Relaxed structures: amorphous Co44Fe37Zr19

A learned potential made each cell by melting and quenching, and DFT then relaxed it at 0 K.

A cell of the glass, with its volume free (Co44Fe37Zr19), relaxed in r2SCAN:
100
Lattice="11.0369 0 0 0 11.0369 0 0 0 11.0369" pbc="T T T"
Fe 4.42 7.874 0.013
Fe 8.854 7.614 0.215
Co 3.954 3.371 0.253
Fe 7.093 0.328 0.607
Co 2.003 1.618 0.632
Fe 10.521 5.394 0.602
Co 0.513 8.439 0.809
Fe 6.728 8.9 0.833
Fe 0.04 0.142 0.93
Co 10.892 2.672 0.909
Co 6.494 6.595 0.894
Fe 8.675 3.371 1.134
Fe 6.364 4.314 1.268
Co 4.284 5.686 1.338
Co 9.084 9.764 1.306
Co 2.117 3.853 1.741
Co 2.861 8.101 1.707
Fe 6.097 2.026 1.838
Co 8.478 5.606 1.988
Zr 4.707 10.315 2.017
Co 2.068 10.409 2.118
Co 1.038 6.391 2.203
Fe 3.499 1.611 2.313
Fe 5.147 7.673 2.521
Co 4.538 3.695 2.641
Fe 10.151 7.551 2.568
Co 7.641 7.826 2.646
Zr 9.012 1.194 2.747
Co 7.1 10.518 2.809
Fe 0.894 1.595 2.931
Co 10.977 10.054 3.009
Zr 10.903 4.305 3.174
Co 6.127 5.586 3.182
Fe 7.637 3.718 3.608
Fe 1.477 8.341 3.579
Zr 3.076 5.902 3.709
Fe 8.902 9.366 3.864
Co 2.738 2.998 4.068
Co 3.804 8.723 4.201
Zr 5.684 1.436 4.345
Zr 2.53 0.008 4.578
Zr 8.701 6.407 4.614
Co 9.82 2.782 4.759
Co 4.764 4.077 4.863
Zr 6.289 9.175 4.888
Fe 0.582 6.308 4.975
Fe 5.341 6.822 4.986
Co 10.815 8.507 5.131
Zr 10.504 0.096 5.339
Co 7.882 10.967 5.406
Fe 1.021 2.327 5.516
Co 6.796 5.074 5.562
Co 8.072 2.067 5.88
Co 2.17 4.542 5.905
Co 10.808 4.43 6.159
Zr 2.334 8.085 6.316
Co 8.757 8.956 6.295
Co 4.22 10.368 6.433
Co 6.184 3.166 6.565
Zr 3.559 2.286 6.669
Co 8.631 4.402 6.821
Co 10.06 6.867 6.8
Fe 7.317 7.005 6.884
Fe 4.962 8.111 6.932
Fe 6.161 0.812 7
Co 10.22 2.243 7.127
Zr 4.499 5.395 7.098
Co 10.953 8.916 7.597
Zr 1.575 11.033 7.71
Fe 6.741 9.635 7.763
Co 1.189 2.986 7.926
Zr 9.166 0.113 8.122
Zr 1.068 5.703 8.06
Fe 7.819 2.43 8.204
Fe 6.929 4.65 8.446
Co 4.373 0.389 8.583
Fe 8.915 8.324 8.599
Co 3.85 9.156 8.617
Co 8.975 5.992 8.706
Fe 5.196 2.761 8.809
Co 3.148 4.205 8.898
Fe 3.591 6.908 8.913
Fe 1.588 8.262 9.168
Co 6.738 0.69 9.3
Zr 6.438 7.409 9.343
Fe 2.795 1.889 9.446
Zr 9.828 3.61 9.448
Fe 0.361 1.292 9.817
Co 10.695 7.081 9.858
Fe 10.606 9.747 10.012
Co 8.013 9.801 10.112
Fe 5.131 5.111 10.159
Fe 5.434 9.983 10.172
Co 1.325 3.604 10.357
Fe 6.929 2.844 10.492
Fe 7.93 5.252 10.649
Zr 2.534 10.257 10.668
Co 9.11 1.095 10.763
Fe 4.775 1.217 10.917
Zr 2.19 6.038 10.976

A cell of the glass, with its volume free (Co44Fe37Zr19), relaxed in r2SCAN:
100
Lattice="11.0271 0 0 0 11.0271 0 0 0 11.0271" pbc="T T T"
Co 8.283 9.278 0.061
Co 4.05 0.93 0.173
Co 8.916 5.085 0.279
Zr 5.374 9.801 0.284
Zr 2.041 10.171 0.512
Zr 6.611 7.115 0.562
Co 10.192 3.058 1.032
Fe 6.688 4.489 0.965
Fe 9.567 7.428 1.028
Co 7.583 2.249 1.104
Co 1.601 4.207 1.298
Fe 4.115 5.545 1.422
Fe 4.764 3.185 1.53
Zr 1.527 7.057 1.628
Fe 10.394 9.691 1.667
Fe 7.813 10.793 1.759
Fe 5.657 1.014 1.91
Fe 2.761 1.863 1.91
Co 0.549 0.752 1.954
Co 10.56 5.353 2.079
Fe 3.922 8.187 2.199
Co 8.197 6.266 2.527
Fe 9.331 1.361 2.561
Co 3.869 10.697 2.585
Fe 8.182 8.54 2.886
Fe 5.96 9.624 2.909
Co 1.648 9.55 3.02
Zr 8.424 3.897 3.209
Fe 5.89 7.113 3.17
Co 3.16 3.762 3.295
Zr 0.466 2.891 3.445
Fe 5.713 4.672 3.392
Fe 10.603 7.909 3.426
Co 7.04 1.797 3.561
Co 3.699 5.979 3.641
Co 1.296 5.401 3.878
Fe 10.548 10.823 3.923
Fe 2.213 0.624 4
Fe 4.696 2.135 4.209
Co 2.317 7.653 4.256
Fe 8.015 10.728 4.259
Co 10.012 5.721 4.379
Fe 3.932 9.312 4.585
Fe 7.712 6.357 4.858
Co 6.664 8.758 4.939
Co 5.557 0.011 4.952
Fe 9.405 1.905 4.988
Co 9.193 8.603 5.203
Co 2.425 2.697 5.465
Fe 6.551 3.973 5.539
Co 4.247 4.137 5.512
Fe 0.487 7.022 5.583
Zr 1.018 9.545 5.653
Co 0.577 1.171 5.786
Zr 5.12 6.652 5.828
Fe 7.206 1.623 5.928
Co 8.865 4.079 5.948
Co 2.547 5.705 5.969
Zr 0.377 4.26 6.35
Fe 9.548 10.734 6.332
Zr 3.398 0.399 6.53
Co 3.011 8.118 6.584
Fe 9.511 6.414 6.678
Co 7.249 10.384 6.69
Fe 5.245 9.184 6.869
Co 5.149 2.293 7.009
Co 7.544 8.026 6.995
Co 7.407 5.696 7.246
Co 10.155 8.601 7.419
Zr 9.714 2.033 7.716
Fe 1.33 1.964 7.792
Co 7.349 3.352 7.791
Co 5.385 4.751 7.802
Zr 3.051 3.876 8.083
Zr 0.857 6.83 8.239
Fe 7.421 1.029 8.379
Fe 3.555 6.561 8.401
Co 9.37 4.749 8.481
Co 5.222 0.222 8.648
Zr 0.688 10.492 8.576
Fe 5.868 7.12 8.724
Fe 8.898 10.073 8.751
Zr 3.563 9.252 8.883
Co 6.699 9.323 9.031
Fe 3.033 1.143 9.19
Zr 8.795 7.249 9.306
Fe 7.109 5.056 9.6
Zr 5.622 2.616 9.85
Zr 0.384 3.689 9.796
Fe 8.466 3.047 10.047
Co 4.782 5.166 10.191
Co 1.736 7.95 10.214
Co 2.39 5.527 10.392
Co 10.669 8.839 10.406
Co 7.196 0.429 10.539
Co 10.994 6.069 10.705
Zr 9.826 0.708 10.824
Co 3.171 3.325 10.794
Co 1.429 1.621 10.89
Fe 3.921 7.438 10.855

A cell of the glass, with its volume free (Co44Fe37Zr19), relaxed in r2SCAN:
100
Lattice="11.0429 0 0 0 11.0429 0 0 0 11.0429" pbc="T T T"
Fe 10.825 1.461 0.057
Co 3.868 4.225 0.243
Fe 1.778 2.924 0.329
Fe 7.271 3.169 0.275
Fe 2.184 0.477 0.433
Fe 0.263 9.793 0.493
Co 1.327 5.297 0.667
Co 4.233 2.042 0.814
Fe 2.992 9.192 0.889
Zr 5.896 8.761 1.07
Co 9.148 10.668 1.2
Fe 9.031 2.212 1.625
Zr 3.605 6.541 1.632
Zr 6.655 0.897 1.715
Zr 10.216 6.627 1.838
Co 8.421 8.543 1.795
Fe 0.113 3.605 2.04
Zr 5.672 4.151 1.995
Co 8.552 4.509 2.017
Fe 4.079 11.028 2.084
Fe 7.202 6.481 2.294
Co 1.396 8.033 2.347
Fe 0.045 0.933 2.382
Co 2.911 3.921 2.385
Fe 2.304 1.752 2.565
Co 1.742 10.415 2.602
Fe 1.376 5.453 3.17
Fe 3.76 8.855 3.192
Fe 10.379 9.519 3.215
Co 4.618 1.979 3.356
Fe 7.693 10.038 3.5
Co 9.064 0.813 3.606
Co 6.223 8.191 3.615
Co 9.646 2.985 3.709
Co 5.095 6.269 3.964
Co 5.381 10.429 3.964
Co 2.82 6.937 4.287
Fe 0.269 7.355 4.323
Zr 7.434 4.548 4.38
Fe 3.198 0.347 4.472
Co 10.2 5.103 4.464
Fe 1.768 9.265 4.567
Zr 1.134 2.939 4.689
Zr 8.55 7.657 4.696
Fe 0.29 0.336 4.888
Zr 4.064 4.078 4.875
Zr 6.633 1.439 4.953
Co 1.386 5.505 5.552
Fe 8.962 10.57 5.564
Zr 4.472 8.412 5.818
Co 10.806 9.176 5.906
Co 6.819 9.701 5.869
Zr 9.324 2.469 6.179
Co 5.898 5.852 6.154
Co 3.496 1.939 6.343
Co 4.936 0.13 6.404
Co 1.657 7.779 6.37
Co 8.523 5.392 6.51
Fe 10.358 6.819 6.503
Co 6.849 3.568 6.836
Co 10.908 4.281 6.806
Fe 3.32 6.081 6.759
Zr 2.286 10.574 7.002
Fe 7.104 7.611 7.075
Co 0.951 1.893 7.188
Fe 2.271 3.85 7.196
Co 10.482 0.052 7.327
Co 4.621 4.19 7.522
Co 5.485 1.956 7.762
Zr 7.756 0.637 7.933
Fe 8.668 9.19 7.909
Fe 0.934 6.026 7.984
Fe 5.061 6.832 8.277
Co 2.92 8.009 8.27
Co 6.932 5.443 8.38
Co 9.073 6.916 8.481
Zr 5.361 9.756 8.529
Co 9.495 4.607 8.575
Zr 0.271 8.683 8.653
Co 10.06 2.087 8.774
Co 7.786 3.138 8.967
Zr 3.295 1.952 9.179
Fe 0.732 3.63 9.207
Fe 0.897 0.483 9.25
Zr 2.933 5.469 9.492
Co 6.938 7.85 9.525
Fe 5.607 3.813 9.695
Co 2.581 9.88 9.7
Co 9.763 10.669 9.695
Fe 6.03 1.314 10.025
Fe 10.775 6.122 10.088
Co 4.161 8.029 10.228
Fe 7.495 10.205 10.38
Co 8.465 1.398 10.502
Fe 9.162 8.378 10.531
Fe 5.486 6.099 10.689
Zr 8.052 5.734 10.763
Co 10.091 3.786 10.926
Fe 1.504 7.616 10.871
Co 4.591 10.722 10.864

A cell of the glass, with its volume free (Co44Fe37Zr19), relaxed in r2SCAN:
100
Lattice="11.0315 0 0 0 11.0315 0 0 0 11.0315" pbc="T T T"
Fe 2.13 4.558 0.214
Zr 4.996 8.373 0.208
Co 4.35 0.429 0.302
Co 9.023 5.164 0.573
Co 6.368 4.107 0.709
Zr 2.087 1.848 0.78
Co 7.709 8.615 0.953
Fe 10.776 3.579 1.063
Co 0.507 6.032 1.057
Co 2.586 9.92 1.168
Fe 10.066 1.186 1.347
Fe 5.27 2.184 1.638
Zr 7.358 0.176 1.685
Fe 9.776 9.812 1.669
Co 0.78 8.54 1.792
Fe 3.932 4.103 1.92
Fe 5.5 5.929 1.929
Co 9.779 7.351 2.057
Zr 3.138 7.138 2.371
Fe 0.855 0.018 2.56
Zr 8.249 3.189 2.552
Fe 7.749 6.259 2.552
Zr 4.49 10.313 2.636
Co 6.093 8.131 2.696
Zr 1.55 4.51 2.957
Co 10.036 5.096 2.967
Co 0.128 2.289 3.115
Co 8.306 8.875 3.244
Co 0.706 7.059 3.555
Co 6.118 1.472 3.709
Zr 3.223 1.922 3.681
Fe 5.684 3.912 3.687
Fe 9.212 0.627 3.797
Fe 10.749 9.324 3.924
Fe 2.124 9.521 4.088
Co 6.63 10.101 4.111
Co 5.235 6.227 4.252
Fe 9.479 7.155 4.339
Fe 4.53 8.502 4.579
Fe 8.239 5.127 4.749
Fe 0.369 0.785 4.929
Fe 9.867 3.069 4.988
Co 2.571 7.213 4.98
Co 6.973 7.579 5.015
Co 4.523 0.107 5.138
Co 7.543 2.912 5.16
Fe 1.198 3.07 5.28
Zr 3.466 4.694 5.519
Zr 0.129 5.393 5.648
Fe 7.055 0.693 5.705
Fe 5.207 2.461 5.781
Zr 8.875 9.536 5.793
Co 0.306 8.12 6.019
Fe 5.909 9.562 6.276
Co 9.22 1.335 6.43
Fe 8.914 6.765 6.585
Fe 4.662 7.29 6.697
Zr 2.701 1.603 6.751
Zr 6.378 5.066 6.812
Zr 3.035 9.489 6.819
Fe 0.423 10.353 6.768
Co 8.973 4.236 7.037
Co 2.135 6.732 7.173
Co 0.139 2.327 7.346
Co 5.19 0.652 7.429
Co 7.054 2.483 7.462
Co 7.092 7.978 7.472
Fe 1.719 4.283 7.6
Co 4.491 3.128 8.007
Fe 10.847 6.579 7.999
Co 9.585 8.756 8.227
Zr 7.556 10.788 8.175
Co 3.738 5.347 8.313
Co 10.157 0.04 8.472
Fe 1.042 8.64 8.6
Fe 5.239 9.285 8.61
Co 1.492 0.399 8.665
Co 8.992 2.107 8.725
Fe 8.312 6.283 8.802
Co 5.673 6.86 8.95
Co 3.445 7.653 8.981
Co 3.755 1.064 9.174
Co 2.004 2.789 9.293
Zr 10.568 4.332 9.449
Co 5.762 4.636 9.43
Co 7.894 4.102 9.458
Fe 1.632 6.096 9.481
Co 7.508 8.457 9.713
Fe 3.066 9.96 9.786
Zr 6.283 1.946 9.974
Co 10.924 1.788 10.084
Co 4.063 3.297 10.524
Zr 10.055 7.563 10.538
Co 6.276 10.435 10.474
Fe 8.835 10.797 10.517
Zr 0.503 10.34 10.748
Fe 4.207 5.789 10.827
Fe 2.07 7.917 10.924
Fe 8.719 2.568 11.029
Fe 7.054 6.343 10.977
